Relaxed point defects in K2BiPaO6 (F-43m)

Each is one defect in a periodic cell, named by the atoms that it adds and removes. Nearby atoms may have rearranged, and its site needn't be the most stable one. Unless it was free, the lattice is the bulk crystal's, which may come from another functional.

One O vacancy (Bi8K16O47Pa8), relaxed in r2SCAN:
79
Lattice="8.5267 0 -8.5267 -8.5267 -8.5267 0 0 8.5267 -8.5267" pbc="T T T"
O 4.267 4.254 -14.954
K 6.482 6.449 -14.976
K 2.041 2.148 -14.905
O 0.07 -0.001 -14.829
O 0.001 -2.114 -12.75
Bi 0.005 0 -12.775
O -0.005 2.114 -12.751
O 4.267 2.1 -12.8
O 2.125 4.263 -12.79
Pa 4.27 4.263 -12.79
O 6.41 4.263 -12.79
O 4.267 6.427 -12.78
O -2.131 0.009 -12.668
O 2.13 -0.01 -12.68
K -2.054 -2.14 -10.667
K 2.143 -2.128 -10.655
O 0.017 0 -10.661
K -2.078 2.158 -10.685
K 2.041 6.378 -10.675
O 0.001 -4.223 -10.641
O -4.491 0.003 -10.563
O 4.334 -0.005 -10.627
K 2.126 2.11 -10.637
K 6.482 2.078 -10.605
O -0.005 4.224 -10.641
O 4.267 4.273 -10.626
O 0.07 -6.302 -8.527
Pa -4.27 -4.266 -8.492
Bi 0.005 -4.249 -8.527
O 2.13 -4.154 -8.536
O -2.131 -4.141 -8.518
O 0.017 -2.134 -8.527
O 4.334 -2.101 -8.532
O -4.491 -2.036 -8.523
Bi -4.146 0 -8.527
O -2.134 0 -8.527
Pa 0.072 0 -8.527
O 2.221 0 -8.527
Bi 4.325 0 -8.527
O 6.429 0 -8.527
Bi 8.493 0 -8.527
O -4.491 2.036 -8.53
O 0.017 2.134 -8.527
O 4.334 2.101 -8.521
O -2.131 4.141 -8.536
Bi 0.005 4.249 -8.527
O 2.13 4.154 -8.517
O 0.07 6.302 -8.526
O -4.491 -0.003 -6.49
K -2.063 -6.432 -6.432
O -4.258 -4.255 -6.361
O -0.005 -4.224 -6.413
K -6.465 -2.166 -6.361
K -2.078 -2.158 -6.369
K 2.126 -2.11 -6.417
O 0.017 0 -6.393
O 4.334 0.005 -6.426
K -2.054 2.14 -6.386
K 2.143 2.128 -6.399
O 0.001 4.223 -6.412
O -2.131 -0.009 -4.385
O 2.13 0.01 -4.373
Pa -4.27 -8.492 -4.266
O -4.258 -6.361 -4.255
Pa -8.492 -4.263 -4.263
O -6.343 -4.263 -4.263
Bi -4.257 -4.263 -4.263
O -2.175 -4.263 -4.263
Pa -0.031 -4.263 -4.263
O -4.258 -2.166 -4.272
O -0.005 -2.114 -4.303
Pa -4.27 -0.034 -4.261
Bi 0.005 0 -4.278
O 0.001 2.114 -4.303
K -6.465 -6.361 -2.166
O -4.258 -4.272 -2.166
O 0.07 0.001 -2.225
K -2.063 -2.094 -2.094
Pa -4.27 -4.261 -0.034
